Relaxed structures: Pm-3m LaZn(100) on I-42d CdSnP2(100)

10 cells of LaZn(100) on 2 of CdSnP2(100), with [03-1] along [001]; the film is strained by +0.1% and −2.1% in the plane and +1.5% along its normal. The learned potential PET-MAD placed the film on the substrate, for up to three pairs of terminations. DFT then relaxed up to 6 Å on each side of the interface, with the rest of the substrate held and the rest of the film rigid, and the same atoms of each slab alone.

The interface (32 Cd, 40 La, 64 P, 32 Sn and 40 Zn atoms), relaxed in r2SCAN+rVV10:
208
Lattice="0 11.5636 0 -11.823 0 0 0 0 51.2" pbc="T T F"
P -7.944 8.161 6.719
P -2.032 8.161 6.719
P -9.5 9.686 6.797
P -3.588 9.686 6.797
Sn -8.384 0.091 8.178
Sn -2.473 0.091 8.178
Sn -11.76 8.886 8.187
Sn -5.849 8.886 8.187
Cd -8.512 6.327 8.397
Cd -2.601 6.327 8.397
Cd -6.423 2.183 8.592
Cd -0.512 2.183 8.592
P -10.181 1.321 9.586
P -4.269 1.321 9.586
P -7.417 4.334 9.615
P -1.505 4.334 9.615
P -10.515 7.211 9.644
P -4.603 7.211 9.644
P -7.273 10.14 9.853
P -1.362 10.14 9.853
Sn -8.922 2.884 11.114
Sn -3.011 2.884 11.114
Cd -8.908 8.645 11.126
Cd -2.996 8.645 11.126
Cd -11.722 0.061 11.223
Cd -5.81 0.061 11.223
Sn -5.928 5.75 11.15
Sn -0.017 5.75 11.15
P -7.436 1.445 12.625
P -1.524 1.445 12.625
P -10.345 4.336 12.579
P -4.434 4.336 12.579
P -7.343 7.227 12.625
P -1.431 7.227 12.625
P -10.345 10.118 12.671
P -4.434 10.118 12.671
Sn -8.867 0 14.103
Sn -2.956 0 14.103
Cd -5.912 2.891 14.103
Cd 0 2.891 14.103
Cd -8.867 5.782 14.103
Cd -2.956 5.782 14.103
Sn -5.912 8.673 14.103
Sn 0 8.673 14.103
P -7.389 10.118 15.534
P -1.478 10.118 15.534
P -10.299 1.445 15.581
P -4.387 1.445 15.581
P -7.389 4.336 15.627
P -1.478 4.336 15.627
P -10.392 7.227 15.581
P -4.48 7.227 15.581
Cd -5.912 0 17.058
Cd 0 0 17.058
Sn -8.867 2.891 17.058
Sn -2.956 2.891 17.058
Sn -5.912 5.782 17.058
Sn 0 5.782 17.058
Cd -8.867 8.673 17.058
Cd -2.956 8.673 17.058
P -7.436 1.445 18.536
P -1.524 1.445 18.536
P -10.345 4.336 18.49
P -4.434 4.336 18.49
P -7.343 7.227 18.536
P -1.431 7.227 18.536
P -10.345 10.118 18.583
P -4.434 10.118 18.583
Sn -8.867 0 20.014
Sn -2.956 0 20.014
Cd -5.912 2.891 20.014
Cd 0 2.891 20.014
Cd -8.867 5.782 20.014
Cd -2.956 5.782 20.014
Sn -5.912 8.673 20.014
Sn 0 8.673 20.014
P -7.389 10.118 21.446
P -1.478 10.118 21.446
P -10.299 1.445 21.492
P -4.387 1.445 21.492
P -7.389 4.336 21.539
P -1.478 4.336 21.539
P -10.392 7.227 21.492
P -4.48 7.227 21.492
Cd -5.912 0 22.97
Cd 0 0 22.97
Sn -8.867 2.891 22.97
Sn -2.956 2.891 22.97
Sn -5.912 5.782 22.97
Sn 0 5.782 22.97
Cd -8.867 8.673 22.97
Cd -2.956 8.673 22.97
P -7.436 1.445 24.448
P -1.524 1.445 24.448
P -10.345 4.336 24.401
P -4.434 4.336 24.401
P -7.343 7.227 24.448
P -1.431 7.227 24.448
P -10.345 10.118 24.494
P -4.434 10.118 24.494
Sn -8.935 0.047 25.926
Cd -0.029 2.906 25.922
Cd -8.824 5.711 25.885
Sn -11.759 8.608 25.903
Sn -2.85 11.502 25.94
Cd -5.801 2.776 25.961
Cd -3.042 5.891 25.962
Sn -5.965 8.7 25.959
P -1.323 4.569 27.334
P -10.168 7.322 27.346
P -4.099 1.476 27.445
P -7.429 4.181 27.374
P -7.412 10.258 27.426
P -10.514 1.316 27.458
P -4.82 7.112 27.534
P -1.425 9.935 27.458
Sn -3.255 3.629 28.638
Cd -3.491 8.96 28.7
Cd -5.378 11.217 28.661
Sn -8.735 2.55 28.787
Sn -11.821 6.162 28.83
Sn -6.668 5.939 29.014
Cd -8.794 8.761 29.043
Cd -11.25 10.798 28.982
P -10.196 4.408 30.128
P -5.695 1.785 30.742
P -1.966 2.837 30.831
P -3.087 6.713 30.78
La -3.28 0.334 30.968
La -11.198 1.76 30.994
La -5.508 8.159 31.05
La -1.204 8.753 31.022
La -7.582 11.284 31.005
La -4.469 4.291 31.47
La -8.999 6.71 31.509
La -7.916 3.309 31.802
La -0.738 5.248 31.791
La -10.34 10.075 32.127
Zn -5.36 1.593 33.163
Zn -2.09 2.592 33.217
Zn -3.304 6.825 33.209
Zn -1.019 11.496 33.278
Zn -6.664 5.841 33.395
Zn -7.667 8.797 33.441
Zn -4.505 10.164 33.392
Zn -9.143 0.982 33.484
Zn -11.421 7.616 33.561
Zn -10.251 4.295 33.767
La -4.341 4.253 35.111
La -1.994 9.04 35.079
La -6.802 11.223 35.172
La -11.484 1.967 35.262
La -7.73 3.166 35.31
La -0.972 5.418 35.33
La -10.251 10.067 35.29
La -3.26 0.798 35.379
La -9.082 6.596 35.366
La -5.448 7.767 35.363
Zn -9.092 0.82 37.179
Zn -5.545 1.976 37.179
Zn -1.998 3.133 37.179
Zn -10.274 4.289 37.179
Zn -6.727 5.445 37.179
Zn -3.18 6.602 37.179
Zn -11.456 7.758 37.179
Zn -7.91 8.914 37.179
Zn -4.363 10.071 37.179
Zn -0.816 11.227 37.179
La -3.18 0.82 39.075
La -11.456 1.976 39.075
La -7.91 3.133 39.075
La -4.363 4.289 39.075
La -0.816 5.445 39.075
La -9.092 6.602 39.075
La -5.545 7.758 39.075
La -1.998 8.914 39.075
La -10.274 10.071 39.075
La -6.727 11.227 39.075
Zn -9.083 0.82 40.966
Zn -5.536 1.976 40.966
Zn -1.99 3.133 40.966
Zn -10.266 4.289 40.966
Zn -6.719 5.446 40.966
Zn -3.172 6.602 40.966
Zn -11.448 7.758 40.966
Zn -7.901 8.915 40.966
Zn -4.354 10.071 40.966
Zn -0.807 11.227 40.966
La -3.177 0.813 42.849
La -11.453 1.969 42.849
La -7.906 3.126 42.849
La -4.359 4.282 42.849
La -0.812 5.439 42.849
La -9.088 6.595 42.849
La -5.541 7.751 42.849
La -1.994 8.908 42.849
La -10.27 10.064 42.849
La -6.723 11.22 42.849
Zn -9.084 0.814 44.553
Zn -5.537 1.971 44.553
Zn -1.99 3.127 44.553
Zn -10.266 4.283 44.553
Zn -6.719 5.44 44.553
Zn -3.172 6.596 44.553
Zn -11.448 7.753 44.553
Zn -7.902 8.909 44.553
Zn -4.355 10.065 44.553
Zn -0.808 11.222 44.553

The strained slab of Pm-3m LaZn(100) alone (40 La and 40 Zn atoms), relaxed in r2SCAN+rVV10:
80
Lattice="0 11.5636 0 -11.823 0 0 0 0 25.92" pbc="T T F"
La -3.154 0.801 6.57
La -11.428 1.955 6.558
La -7.884 3.114 6.56
La -4.332 4.266 6.564
La -0.787 5.427 6.562
La -9.066 6.584 6.571
La -5.518 7.736 6.556
La -1.97 8.897 6.563
La -10.243 10.049 6.566
La -6.702 11.21 6.56
Zn -6.696 5.422 8.25
Zn -3.153 6.581 8.249
Zn -4.343 10.046 8.25
Zn -9.066 0.802 8.253
Zn -5.525 1.958 8.254
Zn -1.962 3.115 8.253
Zn -10.251 4.263 8.252
Zn -11.434 7.739 8.256
Zn -7.873 8.896 8.254
Zn -0.782 11.207 8.253
La -3.152 0.799 10.146
La -9.062 6.58 10.147
La -11.426 1.955 10.155
La -7.882 3.113 10.153
La -4.332 4.268 10.15
La -0.787 5.425 10.152
La -5.515 7.734 10.154
La -1.972 8.895 10.15
La -10.242 10.05 10.151
La -6.699 11.207 10.153
Zn -9.064 0.799 12.005
Zn -5.517 1.956 12.005
Zn -1.97 3.112 12.005
Zn -10.246 4.268 12.005
Zn -6.699 5.425 12.005
Zn -3.152 6.581 12.005
Zn -11.428 7.737 12.005
Zn -7.882 8.894 12.005
Zn -4.335 10.05 12.005
Zn -0.788 11.206 12.005
La -3.152 0.799 13.9
La -11.428 1.956 13.9
La -7.882 3.112 13.9
La -4.335 4.268 13.9
La -0.788 5.425 13.9
La -9.064 6.581 13.9
La -5.517 7.737 13.9
La -1.97 8.894 13.9
La -10.246 10.05 13.9
La -6.699 11.206 13.9
Zn -9.055 0.799 15.791
Zn -5.508 1.956 15.791
Zn -1.962 3.112 15.791
Zn -10.238 4.269 15.791
Zn -6.691 5.425 15.791
Zn -3.144 6.581 15.791
Zn -11.42 7.738 15.791
Zn -7.873 8.894 15.791
Zn -4.326 10.05 15.791
Zn -0.779 11.207 15.791
La -3.148 0.792 17.674
La -11.425 1.949 17.674
La -7.878 3.105 17.674
La -4.331 4.261 17.674
La -0.784 5.418 17.674
La -9.06 6.574 17.674
La -5.513 7.731 17.674
La -1.966 8.887 17.674
La -10.242 10.043 17.674
La -6.695 11.2 17.674
Zn -9.056 0.794 19.378
Zn -5.509 1.95 19.378
Zn -1.962 3.106 19.378
Zn -10.238 4.263 19.378
Zn -6.691 5.419 19.378
Zn -3.144 6.575 19.378
Zn -11.42 7.732 19.378
Zn -7.873 8.888 19.378
Zn -4.327 10.044 19.378
Zn -0.78 11.201 19.378

The interface (32 Cd, 40 La, 64 P, 32 Sn and 40 Zn atoms), relaxed in r2SCAN+rVV10:
208
Lattice="0 11.5636 0 -11.823 0 0 0 0 50.4" pbc="T T F"
P -7.944 8.161 6.671
P -2.032 8.161 6.671
P -9.5 9.686 6.749
P -3.588 9.686 6.749
Sn -8.384 0.091 8.13
Sn -2.473 0.091 8.13
Sn -11.76 8.886 8.139
Sn -5.849 8.886 8.139
Cd -8.512 6.327 8.349
Cd -2.601 6.327 8.349
Cd -6.423 2.183 8.544
Cd -0.512 2.183 8.544
P -10.181 1.321 9.538
P -4.269 1.321 9.538
P -7.417 4.334 9.567
P -1.505 4.334 9.567
P -10.515 7.211 9.596
P -4.603 7.211 9.596
P -7.273 10.14 9.805
P -1.362 10.14 9.805
Sn -8.922 2.884 11.066
Sn -3.011 2.884 11.066
Sn -5.928 5.75 11.102
Sn -0.017 5.75 11.102
Cd -8.908 8.645 11.078
Cd -2.996 8.645 11.078
Cd -11.722 0.061 11.174
Cd -5.81 0.061 11.174
P -10.345 4.336 12.53
P -4.434 4.336 12.53
P -7.436 1.445 12.577
P -1.524 1.445 12.577
P -7.343 7.227 12.577
P -1.431 7.227 12.577
P -10.345 10.118 12.623
P -4.434 10.118 12.623
Sn -8.867 0 14.055
Sn -2.956 0 14.055
Cd -5.912 2.891 14.055
Cd 0 2.891 14.055
Cd -8.867 5.782 14.055
Cd -2.956 5.782 14.055
Sn -5.912 8.673 14.055
Sn 0 8.673 14.055
P -10.299 1.445 15.533
P -4.387 1.445 15.533
P -10.392 7.227 15.533
P -4.48 7.227 15.533
P -7.389 10.118 15.486
P -1.478 10.118 15.486
P -7.389 4.336 15.579
P -1.478 4.336 15.579
Cd -5.912 0 17.011
Cd 0 0 17.011
Sn -8.867 2.891 17.011
Sn -2.956 2.891 17.011
Sn -5.912 5.782 17.011
Sn 0 5.782 17.011
Cd -8.867 8.673 17.011
Cd -2.956 8.673 17.011
P -10.345 4.336 18.442
P -4.434 4.336 18.442
P -7.436 1.445 18.488
P -1.524 1.445 18.488
P -7.343 7.227 18.488
P -1.431 7.227 18.488
P -10.345 10.118 18.535
P -4.434 10.118 18.535
Sn -8.867 0 19.966
Sn -2.956 0 19.966
Cd -5.912 2.891 19.966
Cd 0 2.891 19.966
Cd -8.867 5.782 19.966
Cd -2.956 5.782 19.966
Sn -5.912 8.673 19.966
Sn 0 8.673 19.966
P -10.299 1.445 21.444
P -4.387 1.445 21.444
P -10.392 7.227 21.444
P -4.48 7.227 21.444
P -7.389 10.118 21.398
P -1.478 10.118 21.398
P -7.389 4.336 21.491
P -1.478 4.336 21.491
Cd -5.912 0 22.922
Cd 0 0 22.922
Sn -8.867 2.891 22.922
Sn -2.956 2.891 22.922
Sn -5.912 5.782 22.922
Sn 0 5.782 22.922
Cd -8.867 8.673 22.922
Cd -2.956 8.673 22.922
P -7.436 1.445 24.4
P -1.524 1.445 24.4
P -10.345 4.336 24.353
P -4.434 4.336 24.353
P -7.343 7.227 24.4
P -1.431 7.227 24.4
P -10.345 10.118 24.446
P -4.434 10.118 24.446
Cd -5.776 2.741 25.841
Cd -11.7 2.761 25.833
Cd -2.96 5.775 25.835
Sn -5.927 8.676 25.839
Cd -8.817 5.737 25.865
Sn -11.796 8.68 25.915
Sn -8.846 11.54 25.915
Sn -2.917 11.538 25.92
P -1.449 4.221 27.226
P -7.142 4.363 27.243
P -10.329 7.191 27.334
P -4.447 7.289 27.277
P -10.202 1.48 27.439
P -7.484 9.942 27.366
P -4.456 1.258 27.485
P -1.404 10.178 27.465
Sn -0.465 6.114 28.539
Sn -3.046 3.002 28.728
Sn -8.615 3.034 28.792
Sn -6.109 6.079 28.803
Cd -3.419 9.029 28.848
Cd -5.728 10.957 28.96
Cd -11.492 11.542 29.125
Cd -9.112 8.658 29.16
P -4.01 5.118 30.016
P -7.568 1.104 30.115
Zn -6.349 8.434 30.284
Zn -11.616 2.912 30.614
Zn -8.66 4.875 30.729
Zn -0.611 7.489 30.704
Zn -1.658 9.965 30.651
P -11.104 5.264 30.794
P -2.044 2.224 30.94
Zn -3.2 7.307 30.991
Zn -10.913 9.617 31.008
Zn -5.437 0.921 31.139
Zn -9.738 1.323 31.078
Zn -4.506 3.262 31.374
La -8.015 10.509 31.987
La -5.959 6.07 32.196
La -1.888 4.868 32.35
La -4.417 9.693 32.346
La -9.692 7.25 32.496
La -0.253 0.447 32.608
La -7.193 2.721 32.753
La -10.26 3.672 33.313
La -3.547 1.387 33.361
La -1.233 8.466 33.417
Zn -9.257 0.88 34.246
Zn -3.746 6.939 34.313
Zn -10.296 9.871 34.342
Zn -6.205 0.148 34.359
Zn -4.539 4.158 34.363
Zn -7 8.411 34.431
Zn -8.014 5.269 34.618
Zn -1.069 2.777 34.729
Zn -11.688 6.029 34.74
Zn -2.222 10.787 34.927
La -11.707 0.369 36.501
La -3.431 1.525 36.501
La -6.977 2.681 36.501
La -10.524 3.838 36.501
La -2.248 4.994 36.501
La -5.795 6.151 36.501
La -9.342 7.307 36.501
La -1.066 8.463 36.501
La -4.613 9.62 36.501
La -8.16 10.776 36.501
Zn -5.795 0.369 38.397
Zn -9.342 1.525 38.397
Zn -1.066 2.681 38.397
Zn -4.613 3.838 38.397
Zn -8.16 4.994 38.397
Zn -11.707 6.151 38.397
Zn -3.431 7.307 38.397
Zn -6.977 8.463 38.397
Zn -10.524 9.62 38.397
Zn -2.248 10.776 38.397
La -11.704 0.367 40.215
La -3.428 1.523 40.215
La -6.974 2.679 40.215
La -10.521 3.836 40.215
La -2.245 4.992 40.215
La -5.792 6.148 40.215
La -9.339 7.305 40.215
La -1.063 8.461 40.215
La -4.61 9.617 40.215
La -8.157 10.774 40.215
Zn -5.797 0.364 42.188
Zn -9.344 1.52 42.188
Zn -1.068 2.677 42.188
Zn -4.614 3.833 42.188
Zn -8.161 4.99 42.188
Zn -11.708 6.146 42.188
Zn -3.432 7.302 42.188
Zn -6.979 8.459 42.188
Zn -10.526 9.615 42.188
Zn -2.25 10.771 42.188
La -11.702 0.359 43.855
La -3.426 1.515 43.855
La -6.973 2.672 43.855
La -10.52 3.828 43.855
La -2.244 4.984 43.855
La -5.79 6.141 43.855
La -9.337 7.297 43.855
La -1.061 8.454 43.855
La -4.608 9.61 43.855
La -8.155 10.766 43.855

The strained slab of Pm-3m LaZn(100) alone (40 La and 40 Zn atoms), relaxed in r2SCAN+rVV10:
80
Lattice="0 11.5636 0 -11.823 0 0 0 0 26.88" pbc="T T F"
Zn -8.015 4.948 6.803
Zn -2.087 10.767 6.803
Zn -6.136 0.033 7.029
Zn -8.88 1.064 7.043
Zn -1.22 3.099 7.042
Zn -3.966 4.128 7.025
Zn -0.224 5.803 7.024
Zn -2.973 6.831 7.035
Zn -7.128 8.896 7.037
Zn -9.876 9.921 7.023
La -11.65 0.384 8.706
La -3.346 1.403 8.687
La -6.757 2.758 8.693
La -10.276 3.777 8.707
La -5.744 6.168 8.69
La -9.256 7.184 8.674
La -0.848 8.54 8.679
La -4.358 9.556 8.691
La -2.097 4.972 9.146
La -8.008 10.753 9.148
Zn -8.007 4.977 10.633
Zn -2.098 10.751 10.632
Zn -5.554 0.391 10.694
Zn -9.23 1.592 10.701
Zn -0.876 2.569 10.7
Zn -4.548 3.771 10.696
Zn -11.464 6.181 10.691
Zn -3.321 7.375 10.696
Zn -6.784 8.348 10.694
Zn -10.462 9.544 10.692
La -11.556 0.347 12.58
La -3.28 1.503 12.58
La -6.826 2.66 12.58
La -10.373 3.816 12.58
La -2.097 4.972 12.58
La -5.644 6.129 12.58
La -9.191 7.285 12.58
La -0.915 8.441 12.58
La -4.462 9.598 12.58
La -8.009 10.754 12.58
Zn -5.644 0.347 14.476
Zn -9.191 1.503 14.476
Zn -0.915 2.66 14.476
Zn -4.462 3.816 14.476
Zn -8.009 4.972 14.476
Zn -11.556 6.129 14.476
Zn -3.28 7.285 14.476
Zn -6.826 8.441 14.476
Zn -10.373 9.598 14.476
Zn -2.097 10.754 14.476
La -11.553 0.345 16.294
La -3.277 1.501 16.294
La -6.824 2.658 16.294
La -10.37 3.814 16.294
La -2.094 4.97 16.294
La -5.641 6.127 16.294
La -9.188 7.283 16.294
La -0.912 8.439 16.294
La -4.459 9.596 16.294
La -8.006 10.752 16.294
Zn -5.646 0.342 18.267
Zn -9.193 1.499 18.267
Zn -0.917 2.655 18.267
Zn -4.463 3.811 18.267
Zn -8.01 4.968 18.267
Zn -11.557 6.124 18.267
Zn -3.281 7.28 18.267
Zn -6.828 8.437 18.267
Zn -10.375 9.593 18.267
Zn -2.099 10.75 18.267
La -11.551 0.337 19.934
La -3.275 1.494 19.934
La -6.822 2.65 19.934
La -10.369 3.806 19.934
La -2.093 4.963 19.934
La -5.639 6.119 19.934
La -9.186 7.275 19.934
La -0.91 8.432 19.934
La -4.457 9.588 19.934
La -8.004 10.744 19.934
